Relaxed structures: Pnma Co2Si(001) on Fm-3m ZrO2(111)

4 cells of Co2Si(001) on 6 of ZrO2(111), with [010] along [10-1]; the film is strained by −1.8% and −2.7% in the plane and +1.9% along its normal. The learned potential PET-MAD placed the film on the substrate, for up to three pairs of terminations. DFT then relaxed up to 6 Å on each side of the interface, with the rest of the substrate held and the rest of the film rigid, and the same atoms of each slab alone.

The interface (64 Co, 84 O, 32 Si and 42 Zr atoms), relaxed in r2SCAN+rVV10:
222
Lattice="3.5926 0 0 0 18.6677 0 0 0 48" pbc="T T F"
O 0.003 2.074 7.104
O 1.799 5.186 7.104
O 0.003 8.297 7.104
O 1.799 11.408 7.104
O 0.003 14.52 7.104
O 1.799 17.631 7.104
Zr 1.795 3.103 7.898
Zr 3.591 6.214 7.898
Zr 1.795 9.326 7.898
Zr 3.591 12.437 7.898
Zr 1.795 15.548 7.898
Zr 3.591 18.66 7.898
O 1.798 1.035 8.638
O 0.002 4.146 8.638
O 1.798 7.258 8.638
O 0.002 10.369 8.638
O 1.798 13.48 8.638
O 0.002 16.591 8.638
O 1.797 3.109 10.046
O 0.001 6.221 10.046
O 1.797 9.332 10.046
O 0.001 12.443 10.046
O 1.797 15.554 10.046
O 0.001 18.666 10.046
Zr 1.792 1.035 10.791
Zr 3.588 4.146 10.791
Zr 1.792 7.257 10.791
Zr 3.588 10.369 10.791
Zr 1.792 13.48 10.791
Zr 3.588 16.591 10.791
O 0.001 2.072 11.52
O 1.797 5.184 11.52
O 0.001 8.295 11.52
O 1.797 11.406 11.52
O 0.001 14.518 11.52
O 1.797 17.629 11.52
O 1.796 1.037 12.99
O 0 4.148 12.99
O 1.796 7.26 12.99
O 0 10.371 12.99
O 1.796 13.482 12.99
O 0 16.593 12.99
Zr 0 2.074 13.723
Zr 1.796 5.186 13.723
Zr 0 8.297 13.723
Zr 1.796 11.408 13.723
Zr 0 14.519 13.723
Zr 1.796 17.631 13.723
O 0 0 14.457
O 1.796 3.111 14.457
O 0 6.223 14.457
O 1.796 9.334 14.457
O 0 12.445 14.457
O 1.796 15.556 14.457
O 0 2.074 15.923
O 1.796 5.186 15.923
O 0 8.297 15.923
O 1.796 11.408 15.923
O 0 14.519 15.923
O 1.796 17.631 15.923
Zr 0 0 16.657
Zr 1.796 3.111 16.657
Zr 0 6.223 16.657
Zr 1.796 9.334 16.657
Zr 0 12.445 16.657
Zr 1.796 15.556 16.657
O 1.796 1.037 17.39
O 0 4.148 17.39
O 1.796 7.26 17.39
O 0 10.371 17.39
O 1.796 13.482 17.39
O 0 16.593 17.39
O 0 0 18.857
O 1.796 3.111 18.857
O 0 6.223 18.857
O 1.796 9.334 18.857
O 0 12.445 18.857
O 1.796 15.556 18.857
Zr 1.796 1.037 19.59
Zr 0 4.148 19.59
Zr 1.796 7.26 19.59
Zr 0 10.371 19.59
Zr 1.796 13.482 19.59
Zr 0 16.593 19.59
O 0 2.074 20.323
O 1.796 5.186 20.323
O 0 8.297 20.323
O 1.796 11.408 20.323
O 0 14.519 20.323
O 1.796 17.631 20.323
O 1.767 1.063 21.821
O 3.574 4.146 21.79
O 1.812 7.232 21.765
O 0.03 10.401 21.824
O 1.815 13.476 21.788
O 3.577 16.57 21.767
Zr 3.558 2.096 22.543
Zr 1.796 5.184 22.538
Zr 0.033 8.277 22.493
Zr 1.831 11.432 22.543
Zr 0 14.519 22.539
Zr 1.764 17.61 22.492
O 1.837 9.267 23.208
O 3.552 18.606 23.211
O 1.743 3.175 23.301
O 0.015 6.22 23.278
O 0.055 12.515 23.307
O 1.782 15.548 23.273
O 3.492 1.968 24.672
O 0.081 8.312 24.69
O 1.9 11.295 24.669
O 1.715 17.639 24.687
O 1.835 5.293 24.776
O 3.554 14.638 24.782
Zr 1.89 9.28 25.348
Zr 3.498 18.615 25.348
Zr 1.851 3.114 25.512
Zr 0.043 6.199 25.493
Zr 3.538 12.447 25.514
Zr 1.754 15.536 25.496
O 0.015 4.082 26.076
O 1.781 13.413 26.07
O 1.64 1.026 26.277
O 1.881 7.395 26.275
O 0.161 10.364 26.281
O 3.505 16.74 26.284
Co 0.831 3.618 27.877
Co 0.87 7.991 27.867
Co 0.972 12.953 27.876
Co 0.932 17.327 27.87
Si 1.065 1.24 27.991
Si 0.739 10.574 27.992
Si 0.829 5.857 28.386
Si 0.976 15.192 28.385
Co 2.771 0.062 28.951
Co 2.624 9.395 28.95
Co 2.614 4.733 29.114
Co 2.783 14.068 29.113
Co 2.671 2.367 29.201
Co 2.725 11.702 29.201
Co 2.652 7.051 29.404
Co 2.744 16.385 29.406
Si 0.874 3.465 30.188
Si 0.856 8.196 30.176
Si 0.93 12.799 30.187
Si 0.948 17.529 30.178
Co 0.895 1.11 30.475
Co 0.909 10.444 30.474
Co 0.855 5.756 30.616
Co 0.949 15.09 30.616
Co 2.674 4.153 31.446
Co 2.668 8.831 31.405
Co 2.723 13.486 31.445
Co 2.729 18.165 31.406
Si 2.695 1.745 31.67
Si 2.667 6.415 31.748
Si 2.702 11.079 31.67
Si 2.73 15.749 31.748
Co 0.894 2.835 32.527
Co 0.88 7.519 32.543
Co 0.91 12.168 32.527
Co 0.924 16.853 32.543
Co 0.907 0.512 32.924
Co 0.897 9.845 32.924
Co 0.9 5.17 32.972
Co 0.904 14.504 32.972
Si 2.699 4.062 33.761
Si 2.699 8.729 33.761
Si 2.699 13.396 33.761
Si 2.699 18.063 33.761
Co 2.698 1.819 34.065
Co 2.698 6.486 34.065
Co 2.698 11.153 34.065
Co 2.698 15.819 34.065
Co 0.902 3.439 34.977
Co 0.902 8.107 34.977
Co 0.902 12.773 34.977
Co 0.902 17.44 34.977
Si 0.902 1.197 35.278
Si 0.902 5.864 35.278
Si 0.902 10.531 35.278
Si 0.902 15.198 35.278
Co 2.698 0.1 36.071
Co 2.698 4.767 36.071
Co 2.698 9.434 36.071
Co 2.698 14.101 36.071
Co 2.697 2.436 36.477
Co 2.697 7.103 36.477
Co 2.697 11.769 36.477
Co 2.697 16.436 36.477
Si 0.902 3.508 37.307
Si 0.902 8.175 37.307
Si 0.902 12.842 37.307
Si 0.902 17.509 37.307
Co 0.901 1.089 37.607
Co 0.901 5.756 37.607
Co 0.901 10.423 37.607
Co 0.901 15.09 37.607
Co 2.697 4.157 38.464
Co 2.697 8.823 38.464
Co 2.697 13.49 38.464
Co 2.697 18.157 38.464
Si 2.698 1.774 38.746
Si 2.698 6.441 38.746
Si 2.698 11.108 38.746
Si 2.698 15.775 38.746
Co 0.9 2.852 39.664
Co 0.9 7.519 39.664
Co 0.9 12.186 39.664
Co 0.9 16.853 39.664
Co 0.902 0.498 39.998
Co 0.902 5.165 39.998
Co 0.902 9.831 39.998
Co 0.902 14.498 39.998
Si 2.697 3.962 40.808
Si 2.697 8.629 40.808
Si 2.697 13.296 40.808
Si 2.697 17.962 40.808
Co 2.699 1.683 40.968
Co 2.699 6.35 40.968
Co 2.699 11.017 40.968
Co 2.699 15.684 40.968

The strained slab of Pnma Co2Si(001) alone (64 Co and 32 Si atoms), relaxed in r2SCAN+rVV10:
96
Lattice="3.5926 0 0 0 18.6677 0 0 0 25.92" pbc="T T F"
Co 0.907 3.465 6.454
Co 0.907 8.132 6.454
Co 0.907 12.799 6.454
Co 0.907 17.466 6.454
Si 0.907 1.184 6.618
Si 0.907 5.851 6.618
Si 0.907 10.518 6.618
Si 0.907 15.185 6.618
Co 2.703 0.025 7.458
Co 2.703 4.692 7.458
Co 2.703 9.359 7.458
Co 2.703 14.026 7.458
Co 2.703 2.323 7.748
Co 2.703 6.99 7.748
Co 2.703 11.657 7.748
Co 2.703 16.324 7.748
Si 0.907 3.434 8.681
Si 0.907 8.101 8.681
Si 0.907 12.768 8.681
Si 0.907 17.435 8.681
Co 0.907 1.045 8.978
Co 0.907 5.712 8.978
Co 0.907 10.379 8.978
Co 0.907 15.046 8.978
Co 2.703 4.122 9.865
Co 2.703 8.789 9.865
Co 2.703 13.456 9.865
Co 2.703 18.123 9.865
Si 2.703 1.703 10.146
Si 2.703 6.37 10.146
Si 2.703 11.037 10.146
Si 2.703 15.704 10.146
Co 0.907 2.791 10.982
Co 0.907 7.458 10.982
Co 0.907 12.125 10.982
Co 0.907 16.792 10.982
Co 0.907 0.461 11.393
Co 0.907 5.128 11.393
Co 0.907 9.795 11.393
Co 0.907 14.462 11.393
Si 2.704 4.013 12.201
Si 2.704 8.68 12.201
Si 2.704 13.347 12.201
Si 2.704 18.014 12.201
Co 2.703 1.769 12.505
Co 2.703 6.436 12.505
Co 2.703 11.103 12.505
Co 2.703 15.77 12.505
Co 0.907 3.39 13.417
Co 0.907 8.057 13.417
Co 0.907 12.724 13.417
Co 0.907 17.391 13.417
Si 0.907 1.148 13.718
Si 0.907 5.815 13.718
Si 0.907 10.482 13.718
Si 0.907 15.149 13.718
Co 2.703 0.05 14.511
Co 2.703 4.717 14.511
Co 2.703 9.384 14.511
Co 2.703 14.051 14.511
Co 2.702 2.386 14.918
Co 2.702 7.053 14.918
Co 2.702 11.72 14.918
Co 2.702 16.387 14.918
Si 0.906 3.458 15.747
Si 0.906 8.125 15.747
Si 0.906 12.792 15.747
Si 0.906 17.459 15.747
Co 0.906 1.04 16.047
Co 0.906 5.707 16.047
Co 0.906 10.374 16.047
Co 0.906 15.041 16.047
Co 2.702 4.107 16.904
Co 2.702 8.774 16.904
Co 2.702 13.441 16.904
Co 2.702 18.108 16.904
Si 2.703 1.725 17.186
Si 2.703 6.392 17.186
Si 2.703 11.059 17.186
Si 2.703 15.726 17.186
Co 0.905 2.802 18.104
Co 0.905 7.469 18.104
Co 0.905 12.136 18.104
Co 0.905 16.803 18.104
Co 0.907 0.448 18.438
Co 0.907 5.115 18.438
Co 0.907 9.782 18.438
Co 0.907 14.449 18.438
Si 2.702 3.912 19.248
Si 2.702 8.579 19.248
Si 2.702 13.246 19.248
Si 2.702 17.913 19.248
Co 2.704 1.634 19.408
Co 2.704 6.301 19.408
Co 2.704 10.967 19.408
Co 2.704 15.634 19.408
